Relaxed structures from a DFT study of Ru substituting for Cu at the Σ5 (310)[001] symmetric tilt grain boundary in θ-CuAl2

They can include metastable forms and reference structures, such as a clean host or a free molecule. Learned potentials proposed many of the starting structures, and made any amorphous part.

A periodic cell (Al112Cu55Ru), relaxed in r2SCAN with the first 28 atoms held:
168
Lattice="9.5995 0 0 -2.3999 9.4891 0 0 0 26.7024" pbc="T T T"
Cu 1.197 1.057 0
Cu 3.603 1.057 0
Cu 5.996 1.057 0
Cu 8.403 1.057 0
Al 0 3.394 0
Al 4.8 3.394 0
Al 2.4 5.23 0
Al 7.2 5.23 0
Al 0 6.384 0
Al 4.8 6.384 0
Al 2.4 8.301 0
Al 7.2 8.301 0
Al 0 8.804 1.514
Al 4.8 8.804 1.514
Al 2.4 2.554 1.641
Al 7.2 2.554 1.641
Cu -1.173 4.744 1.987
Cu 1.174 4.744 1.987
Cu 3.627 4.744 1.987
Cu 5.973 4.744 1.987
Cu -1.173 4.744 24.716
Cu 1.174 4.744 24.716
Cu 3.627 4.744 24.716
Cu 5.973 4.744 24.716
Al 2.4 2.554 25.062
Al 7.2 2.554 25.062
Al 0 8.804 25.188
Al 4.8 8.804 25.188
Al 0.002 0.731 2.246
Al 4.801 0.727 2.245
Al 2.399 6.946 2.273
Al 7.2 6.947 2.274
Al -0.004 3.115 3.517
Al 4.795 3.115 3.517
Al -0.002 6.3 3.618
Al 4.797 6.302 3.614
Cu -1.199 8.561 3.786
Cu 1.192 8.56 3.787
Cu 3.601 8.56 3.788
Cu 5.992 8.563 3.788
Al 2.397 1.306 4.076
Al 7.196 1.306 4.077
Al 2.397 4.497 4.215
Al 7.196 4.494 4.213
Al 2.388 6.935 5.38
Al 7.188 6.933 5.374
Al -0.006 0.594 5.459
Al 4.791 0.596 5.456
Cu 1.19 2.83 5.736
Cu 3.588 2.828 5.728
Cu 5.991 2.83 5.736
Cu 8.388 2.829 5.73
Al -0.014 5.076 6.004
Al 4.781 5.074 5.997
Al -0.011 8.285 6.048
Al 4.786 8.288 6.052
Al 2.383 1.193 7.293
Al 7.186 1.2 7.298
Al 2.379 4.407 7.346
Al 7.181 4.409 7.346
Cu -1.218 6.655 7.614
Cu 1.177 6.656 7.618
Cu 3.577 6.652 7.617
Cu 5.977 6.653 7.604
Al 2.381 8.896 7.873
Al 7.179 8.891 7.885
Al -0.018 2.547 7.967
Al 4.783 2.544 7.967
Al -0.021 4.978 9.136
Al 4.779 4.987 9.129
Al -0.028 8.182 9.28
Al 4.774 8.172 9.264
Cu 3.578 0.929 9.539
Cu 1.18 0.912 9.56
Cu 5.993 0.913 9.568
Cu 8.377 0.925 9.551
Al 2.383 3.181 9.729
Al 7.188 3.169 9.73
Al 7.187 6.348 9.819
Al 2.375 6.369 9.839
Al -0.014 2.531 11.064
Al 4.772 2.524 11.086
Al 7.181 8.736 11.123
Al 2.368 8.774 11.092
Cu 6.014 4.695 11.343
Cu 3.564 4.76 11.345
Cu 1.213 4.716 11.372
Cu 8.357 4.749 11.376
Al 0.021 6.911 11.699
Al 4.842 6.942 11.728
Al 2.413 0.703 11.815
Al 7.2 0.652 11.862
Al 0.006 1.179 13.354
Al 4.777 1.183 13.354
Al 2.439 3.093 13.354
Al 7.117 3.138 13.359
Al -0.02 4.149 13.354
Al 4.771 4.377 13.354
Al 2.363 6.054 13.355
Al 7.182 6.142 13.355
Cu -1.111 8.433 13.353
Cu 1.201 8.415 13.352
Cu 3.507 8.397 13.354
Ru 6.007 8.457 13.353
Al 7.197 0.648 14.847
Al 2.412 0.7 14.892
Al 0.018 6.91 15.005
Al 4.836 6.943 14.979
Cu 1.209 4.716 15.335
Cu 8.354 4.751 15.33
Cu 6.011 4.699 15.365
Cu 3.561 4.761 15.36
Al -0.017 2.534 15.644
Al 4.77 2.528 15.621
Al 7.178 8.734 15.585
Al 2.365 8.772 15.615
Al 7.182 6.345 16.891
Al 2.372 6.368 16.867
Al 2.379 3.181 16.979
Al 7.182 3.169 16.977
Cu 1.177 0.911 17.144
Cu 5.99 0.913 17.136
Cu 3.575 0.928 17.166
Cu 8.374 0.925 17.157
Al -0.028 8.182 17.424
Al 4.775 8.172 17.443
Al -0.025 4.977 17.571
Al 4.775 4.988 17.577
Al -0.02 2.547 18.737
Al 4.78 2.545 18.736
Al 2.377 8.895 18.831
Al 7.176 8.889 18.82
Cu -1.22 6.655 19.092
Cu 1.174 6.655 19.088
Cu 3.575 6.654 19.089
Cu 5.975 6.652 19.104
Al 2.382 1.193 19.412
Al 7.182 1.2 19.408
Al 2.38 4.408 19.359
Al 7.183 4.41 19.359
Al -0.019 5.075 20.701
Al 4.777 5.074 20.708
Al -0.013 8.285 20.655
Al 4.786 8.287 20.653
Cu 1.189 2.831 20.967
Cu 3.586 2.828 20.975
Cu 5.989 2.832 20.966
Cu 8.387 2.827 20.973
Al -0.005 0.595 21.245
Al 4.792 0.598 21.248
Al 2.386 6.934 21.326
Al 7.187 6.932 21.332
Al 2.396 4.496 22.487
Al 7.196 4.492 22.49
Al 2.391 1.307 22.628
Al 7.191 1.306 22.626
Cu -1.198 8.561 22.916
Cu 1.192 8.561 22.918
Cu 3.602 8.561 22.914
Cu 5.992 8.563 22.917
Al 0 6.301 23.084
Al 4.8 6.304 23.087
Al -0.006 3.117 23.185
Al 4.794 3.115 23.184
Al 2.398 6.947 24.43
Al 7.199 6.946 24.43
Al 0.003 0.729 24.457
Al 4.801 0.729 24.458

A periodic cell (Al112Cu55Ru), relaxed in r2SCAN with the first 28 atoms held:
168
Lattice="9.5995 0 0 -2.3999 9.4891 0 0 0 26.7024" pbc="T T T"
Cu 1.197 1.057 0
Cu 3.603 1.057 0
Cu 5.996 1.057 0
Cu 8.403 1.057 0
Al 0 3.394 0
Al 4.8 3.394 0
Al 2.4 5.23 0
Al 7.2 5.23 0
Al 0 6.384 0
Al 4.8 6.384 0
Al 2.4 8.301 0
Al 7.2 8.301 0
Al 0 8.804 1.514
Al 4.8 8.804 1.514
Al 2.4 2.554 1.641
Al 7.2 2.554 1.641
Cu -1.173 4.744 1.987
Cu 1.174 4.744 1.987
Cu 3.627 4.744 1.987
Cu 5.973 4.744 1.987
Cu -1.173 4.744 24.716
Cu 1.174 4.744 24.716
Cu 3.627 4.744 24.716
Cu 5.973 4.744 24.716
Al 2.4 2.554 25.062
Al 7.2 2.554 25.062
Al 0 8.804 25.188
Al 4.8 8.804 25.188
Al -0.001 0.728 2.245
Al 4.801 0.729 2.244
Al 2.398 6.946 2.274
Al 7.196 6.947 2.274
Al -0.008 3.113 3.519
Al 4.796 3.113 3.515
Al -0.003 6.303 3.612
Al 4.797 6.299 3.618
Cu -1.201 8.558 3.783
Cu 1.191 8.562 3.792
Cu 3.599 8.56 3.785
Cu 5.989 8.559 3.796
Al 2.388 1.304 4.072
Al 7.195 1.307 4.078
Al 2.393 4.492 4.216
Al 7.195 4.494 4.215
Al 2.385 6.934 5.378
Al 7.18 6.93 5.382
Al -0.012 0.59 5.459
Al 4.79 0.596 5.458
Cu 1.184 2.823 5.737
Cu 3.584 2.825 5.725
Cu 5.989 2.83 5.737
Cu 8.384 2.829 5.738
Al -0.02 5.08 5.989
Al 4.779 5.076 6.007
Al -0.018 8.275 6.05
Al 4.782 8.277 6.05
Al 2.381 1.188 7.294
Al 7.178 1.179 7.292
Al 2.375 4.403 7.337
Al 7.173 4.412 7.356
Cu 1.182 6.639 7.623
Cu 5.963 6.638 7.632
Cu -1.225 6.657 7.61
Cu 3.575 6.658 7.607
Al 2.376 8.877 7.877
Al 7.179 8.884 7.876
Al -0.016 2.529 7.979
Al 4.782 2.539 7.963
Al -0.044 4.986 9.108
Al 4.75 4.979 9.181
Al -0.018 8.145 9.284
Al 4.774 8.18 9.273
Cu 3.573 0.883 9.537
Cu 1.19 0.913 9.56
Cu 5.974 0.934 9.554
Cu 8.373 0.897 9.553
Al 2.389 3.17 9.742
Al 7.194 3.157 9.726
Al 7.186 6.367 9.828
Al 2.39 6.358 9.867
Al -0.045 2.497 11.08
Al 4.767 2.535 11.096
Al 7.171 8.739 11.112
Al 2.379 8.778 11.109
Cu 1.098 4.731 11.337
Ru 3.541 4.702 11.392
Cu 6.087 4.722 11.384
Cu 8.356 4.723 11.37
Al -0.054 6.932 11.739
Al 4.737 6.89 11.707
Al 2.375 0.65 11.829
Al 7.178 0.697 11.836
Al 2.428 3.126 13.207
Al 2.393 6.066 13.315
Cu 5.973 8.408 13.343
Al -0.027 1.185 13.361
Al 4.793 1.164 13.359
Al 7.161 3.098 13.43
Al -0.028 4.208 13.374
Al 4.808 4.348 13.384
Al 7.203 6.09 13.388
Cu -1.229 8.44 13.366
Cu 1.188 8.403 13.351
Cu 3.579 8.445 13.361
Al 2.383 0.728 14.837
Al 7.179 0.673 14.882
Al -0.008 6.906 14.965
Al 4.766 6.945 15.008
Cu 1.22 4.733 15.336
Cu 3.56 4.75 15.391
Cu 8.357 4.74 15.363
Cu 6.006 4.756 15.381
Al -0.03 2.537 15.64
Al 4.771 2.546 15.612
Al 2.364 8.771 15.594
Al 7.172 8.767 15.593
Al 2.383 6.381 16.873
Al 7.181 6.379 16.884
Al 2.375 3.185 16.984
Al 7.173 3.178 16.98
Cu 1.183 0.923 17.136
Cu 3.567 0.929 17.136
Cu 5.974 0.932 17.147
Cu 8.37 0.924 17.151
Al -0.022 8.175 17.414
Al 4.774 8.187 17.438
Al -0.013 4.992 17.571
Al 4.781 4.996 17.603
Al -0.013 2.552 18.733
Al 4.785 2.55 18.738
Al 2.37 8.901 18.816
Al 7.179 8.899 18.821
Cu -1.215 6.664 19.091
Cu 1.18 6.66 19.084
Cu 3.581 6.671 19.099
Cu 5.981 6.665 19.098
Al 2.383 1.202 19.403
Al 7.183 1.205 19.408
Al 2.39 4.417 19.363
Al 7.188 4.415 19.358
Al -0.014 5.082 20.703
Al 4.785 5.079 20.703
Al -0.01 8.295 20.65
Al 4.794 8.298 20.656
Cu 1.194 2.835 20.97
Cu 3.592 2.829 20.973
Cu 5.995 2.837 20.975
Cu 8.392 2.834 20.969
Al -0.003 0.598 21.242
Al 4.799 0.597 21.238
Al 2.388 6.941 21.327
Al 7.19 6.939 21.329
Al 2.399 4.498 22.487
Al 7.2 4.501 22.488
Al 2.396 1.308 22.627
Al 7.196 1.308 22.623
Cu -1.195 8.565 22.914
Cu 1.195 8.565 22.913
Cu 3.604 8.564 22.915
Cu 5.995 8.566 22.918
Al 0 6.306 23.087
Al 4.803 6.305 23.086
Al -0.003 3.119 23.184
Al 4.798 3.118 23.185
Al 2.398 6.949 24.429
Al 7.201 6.949 24.43
Al 0.004 0.73 24.458
Al 4.802 0.727 24.458

A periodic cell (Al112Cu55Ru), relaxed in r2SCAN with the first 28 atoms held:
168
Lattice="9.5995 0 0 -2.3999 9.4891 0 0 0 26.7024" pbc="T T T"
Cu 1.197 1.057 0
Cu 3.603 1.057 0
Cu 5.996 1.057 0
Cu 8.403 1.057 0
Al 0 3.394 0
Al 4.8 3.394 0
Al 2.4 5.23 0
Al 7.2 5.23 0
Al 0 6.384 0
Al 4.8 6.384 0
Al 2.4 8.301 0
Al 7.2 8.301 0
Al 0 8.804 1.514
Al 4.8 8.804 1.514
Al 2.4 2.554 1.641
Al 7.2 2.554 1.641
Cu -1.173 4.744 1.987
Cu 1.174 4.744 1.987
Cu 3.627 4.744 1.987
Cu 5.973 4.744 1.987
Cu -1.173 4.744 24.716
Cu 1.174 4.744 24.716
Cu 3.627 4.744 24.716
Cu 5.973 4.744 24.716
Al 2.4 2.554 25.062
Al 7.2 2.554 25.062
Al 0 8.804 25.188
Al 4.8 8.804 25.188
Al 0.002 0.735 2.244
Al 4.801 0.739 2.243
Al 2.402 6.955 2.275
Al 7.204 6.954 2.277
Al -0.011 3.117 3.523
Al 4.806 3.123 3.529
Al -0.004 6.315 3.608
Al 4.803 6.316 3.611
Cu -1.194 8.572 3.796
Cu 1.196 8.581 3.788
Cu 3.606 8.579 3.789
Cu 5.997 8.576 3.791
Al 2.401 1.321 4.081
Al 7.208 1.321 4.092
Al 2.398 4.509 4.208
Al 7.204 4.507 4.221
Al 7.196 6.946 5.383
Al 2.39 6.956 5.361
Al 0.003 0.607 5.475
Al 4.798 0.607 5.473
Cu 1.195 2.847 5.719
Cu 3.601 2.844 5.736
Cu 6.002 2.843 5.752
Cu 8.396 2.85 5.764
Al -0.028 5.103 5.995
Al 4.811 5.09 5.997
Al 4.806 8.314 6.048
Al -0.01 8.316 6.056
Al 2.385 4.494 7.228
Al 2.392 1.226 7.307
Al 7.199 1.211 7.311
Al 7.189 4.407 7.4
Cu -1.213 6.66 7.642
Cu 1.184 6.698 7.59
Cu 3.606 6.685 7.576
Cu 5.995 6.663 7.612
Al 2.392 8.905 7.903
Al 7.191 8.901 7.909
Al 0.009 2.585 7.977
Al 4.794 2.563 7.984
Al 0.017 5.05 9.196
Al 4.799 5.035 9.178
Al -0.01 8.139 9.27
Al 4.786 8.176 9.259
Cu 1.189 0.911 9.573
Cu 3.573 0.926 9.581
Cu 5.994 0.92 9.564
Cu 8.369 0.949 9.571
Al 2.43 3.362 9.574
Al 7.17 3.23 9.774
Al 2.445 6.355 9.767
Al 7.155 6.312 9.866
Al -0.001 2.653 10.902
Al 4.821 2.578 10.983
Al 2.499 8.681 11.087
Al 7.009 8.691 11.071
Cu 5.915 4.757 11.449
Cu 1.393 4.877 11.383
Cu 8.342 4.724 11.451
Al 2.357 0.014 11.651
Al 4.716 6.931 11.75
Ru 2.377 2.416 11.823
Al -0.014 6.82 11.779
Al 7.137 0.841 11.905
Al 3.77 4.417 12.537
Al 0.305 1.149 13.241
Al 4.401 1.171 13.27
Al 6.946 3.248 13.284
Al 0.189 3.932 13.268
Al 7.087 6.093 13.334
Cu 5.926 8.538 13.341
Cu -1.305 8.268 13.405
Cu 3.532 8.526 13.359
Cu 1.143 8.33 13.45
Al 2.247 6.213 13.587
Al 2.419 2.809 14.26
Al 7.124 0.791 14.824
Al 4.775 6.94 14.958
Al 2.326 0.282 15.095
Al -0.121 6.841 15.08
Cu 8.319 4.622 15.206
Cu 5.954 4.707 15.19
Cu 3.563 4.753 15.239
Cu 1.144 4.689 15.397
Al -0.047 2.429 15.617
Al 4.798 2.5 15.576
Al 2.421 8.734 15.631
Al 7.042 8.73 15.62
Al 7.147 6.29 16.821
Al 7.145 3.177 16.906
Al 2.365 6.325 16.86
Al 2.372 3.167 17.032
Cu 5.955 0.919 17.137
Cu 8.34 0.911 17.149
Cu 1.146 0.873 17.23
Cu 3.561 0.9 17.215
Al 4.753 8.156 17.417
Al 4.758 4.969 17.486
Al -0.03 8.149 17.469
Al -0.061 4.958 17.554
Al -0.036 2.528 18.744
Al 4.771 2.56 18.721
Al 7.136 8.845 18.838
Al 2.376 8.863 18.837
Cu -1.239 6.617 19.068
Cu 1.166 6.627 19.095
Cu 3.57 6.628 19.075
Cu 5.959 6.61 19.054
Al 7.172 4.374 19.319
Al 7.156 1.18 19.401
Al 2.374 4.41 19.385
Al 2.374 1.166 19.452
Al 4.783 8.265 20.634
Al -0.042 5.06 20.703
Al 4.781 5.069 20.697
Al -0.022 8.249 20.66
Cu 1.179 2.822 20.977
Cu 3.583 2.822 20.967
Cu 5.983 2.824 20.963
Cu 8.375 2.812 20.966
Al -0.011 0.577 21.24
Al 4.787 0.586 21.245
Al 2.383 6.929 21.319
Al 7.172 6.917 21.311
Al 2.394 4.486 22.489
Al 7.191 4.485 22.488
Al 2.388 1.294 22.624
Al 7.188 1.299 22.628
Cu -1.203 8.547 22.914
Cu 1.192 8.554 22.922
Cu 3.6 8.552 22.905
Cu 5.988 8.553 22.911
Al -0.002 6.296 23.084
Al 4.799 6.294 23.081
Al -0.012 3.113 23.187
Al 4.791 3.113 23.186
Al 2.402 6.943 24.43
Al 7.196 6.945 24.432
Al -0.001 0.723 24.455
Al 4.801 0.723 24.457

A slab (Al112Cu55Ru), relaxed in r2SCAN with the first 28 atoms held:
168
Lattice="9.5995 0 0 -2.3999 9.4891 0 0 0 38.23" pbc="T T F"
Cu -1.171 4.779 16.171
Cu 1.175 4.779 16.171
Cu 3.628 4.779 16.171
Cu 5.974 4.779 16.171
Al 2.402 2.585 16.505
Al 7.201 2.585 16.505
Al 0.002 8.845 16.641
Al 4.801 8.845 16.641
Al 0.002 6.408 18.136
Al 4.801 6.408 18.136
Cu 1.198 1.093 18.152
Cu 3.605 1.093 18.152
Cu 5.998 1.093 18.152
Cu 8.405 1.093 18.152
Al 0.002 3.423 18.158
Al 4.801 3.423 18.158
Al 2.402 5.254 18.166
Al 7.201 5.254 18.166
Al 2.402 8.339 18.163
Al 7.201 8.339 18.163
Al 0.002 8.835 19.67
Al 4.801 8.835 19.67
Al 2.402 2.576 19.808
Al 7.201 2.576 19.808
Cu -1.171 4.767 20.154
Cu 1.176 4.767 20.154
Cu 3.628 4.767 20.154
Cu 5.975 4.767 20.154
Al 2.412 0.142 6.517
Al 7.212 0.141 6.518
Al 0.01 6.916 6.59
Al 4.81 6.916 6.591
Cu -1.177 4.748 6.792
Cu 1.203 4.749 6.789
Cu 3.622 4.748 6.792
Cu 6.002 4.748 6.79
Al 2.412 8.762 7.138
Al 7.214 8.761 7.138
Al 0.012 2.616 7.183
Al 4.811 2.616 7.183
Al 2.41 3.214 8.348
Al 7.209 3.213 8.347
Al 2.413 6.342 8.287
Al 7.213 6.342 8.287
Cu 1.215 0.978 8.628
Cu 3.605 0.978 8.628
Cu 6.014 0.978 8.628
Cu 8.405 0.978 8.627
Al 0.017 5.064 9.022
Al 4.817 5.064 9.022
Al 0.011 8.247 8.976
Al 4.811 8.247 8.977
Al 0.005 2.603 10.166
Al 4.804 2.602 10.167
Al 2.411 8.929 10.275
Al 7.211 8.93 10.276
Cu -1.189 6.696 10.547
Cu 1.217 6.697 10.547
Cu 3.61 6.696 10.547
Cu 6.017 6.697 10.547
Al 7.212 4.45 10.758
Al 2.412 4.45 10.759
Al 2.407 1.224 10.881
Al 7.206 1.224 10.88
Al 0.008 5.127 12.143
Al 4.807 5.127 12.143
Al 0.009 8.322 12.116
Al 4.809 8.323 12.115
Cu 1.205 2.885 12.399
Cu 3.603 2.885 12.404
Cu 6.005 2.885 12.399
Cu 8.402 2.885 12.404
Al 0.004 0.637 12.689
Al 4.803 0.636 12.688
Al 2.412 6.974 12.778
Al 7.212 6.974 12.778
Al 2.399 4.539 13.943
Al 7.199 4.54 13.942
Al 2.402 1.35 14.064
Al 7.203 1.349 14.064
Cu -1.194 8.601 14.37
Cu 1.201 8.6 14.368
Cu 3.606 8.602 14.369
Cu 6 8.6 14.367
Al 0.002 6.339 14.54
Al 4.802 6.339 14.54
Al 0.004 3.155 14.627
Al 4.803 3.156 14.627
Al -0.001 0.771 15.909
Al 4.8 0.77 15.909
Al 2.401 6.984 15.893
Al 7.2 6.984 15.893
Al 0 0.751 20.408
Al 4.803 0.75 20.405
Al 2.402 6.972 20.435
Al 7.201 6.973 20.434
Al 0.008 3.14 21.679
Al 4.81 3.14 21.676
Al 0.003 6.324 21.789
Al 4.802 6.322 21.786
Cu 3.61 8.586 21.949
Cu -1.192 8.584 21.951
Cu 1.202 8.582 21.961
Cu 6.001 8.58 21.966
Al 2.404 1.33 22.244
Al 7.208 1.331 22.247
Al 2.404 4.534 22.379
Al 7.203 4.535 22.382
Al 0.011 0.621 23.631
Al 4.81 0.626 23.62
Al 2.414 6.961 23.564
Al 7.213 6.953 23.573
Cu 1.211 2.865 23.904
Cu 3.609 2.868 23.886
Cu 6.013 2.869 23.901
Cu 8.408 2.869 23.895
Al 0.015 5.121 24.18
Al 4.817 5.119 24.186
Al 0.008 8.297 24.22
Al 4.806 8.3 24.219
Al 2.41 1.217 25.433
Al 7.217 1.218 25.435
Al 2.415 4.429 25.532
Al 7.217 4.439 25.546
Cu -1.181 6.687 25.812
Cu 1.226 6.67 25.828
Cu 3.62 6.688 25.795
Cu 6.008 6.669 25.834
Al 2.418 8.913 26.042
Al 7.215 8.922 26.05
Al 0.011 2.609 26.137
Al 4.809 2.607 26.118
Al 0.002 5.026 27.338
Al 4.803 5.009 27.388
Al 0.019 8.229 27.449
Al 4.814 8.243 27.453
Cu 3.611 0.954 27.643
Cu 1.228 0.999 27.682
Cu 6.014 0.998 27.665
Cu 8.415 0.974 27.676
Al 7.236 3.208 27.942
Al 2.445 3.24 27.967
Al 7.238 6.385 28.049
Al 2.445 6.363 28.068
Al 7.206 8.835 29.202
Al 2.405 8.852 29.187
Al 0.003 2.513 29.267
Al 4.811 2.504 29.265
Ru 3.631 4.739 29.627
Cu 6.115 4.735 29.614
Cu -1.171 4.753 29.623
Cu 1.129 4.759 29.607
Al 2.415 0.604 29.927
Al 7.188 0.661 29.929
Al -0.015 7.014 29.886
Al 4.81 6.969 29.874
Al 2.419 3.023 31.037
Al 2.422 6.394 31.022
Al 7.222 6.41 31.076
Al 7.259 3.05 31.199
Cu 1.214 8.485 31.441
Cu 5.994 8.525 31.421
Cu -1.219 8.555 31.444
Cu 3.584 8.577 31.425
Al -0.048 1.209 31.671
Al 4.685 1.203 31.689
Al 4.846 3.906 31.675
Al 0.046 3.909 31.762
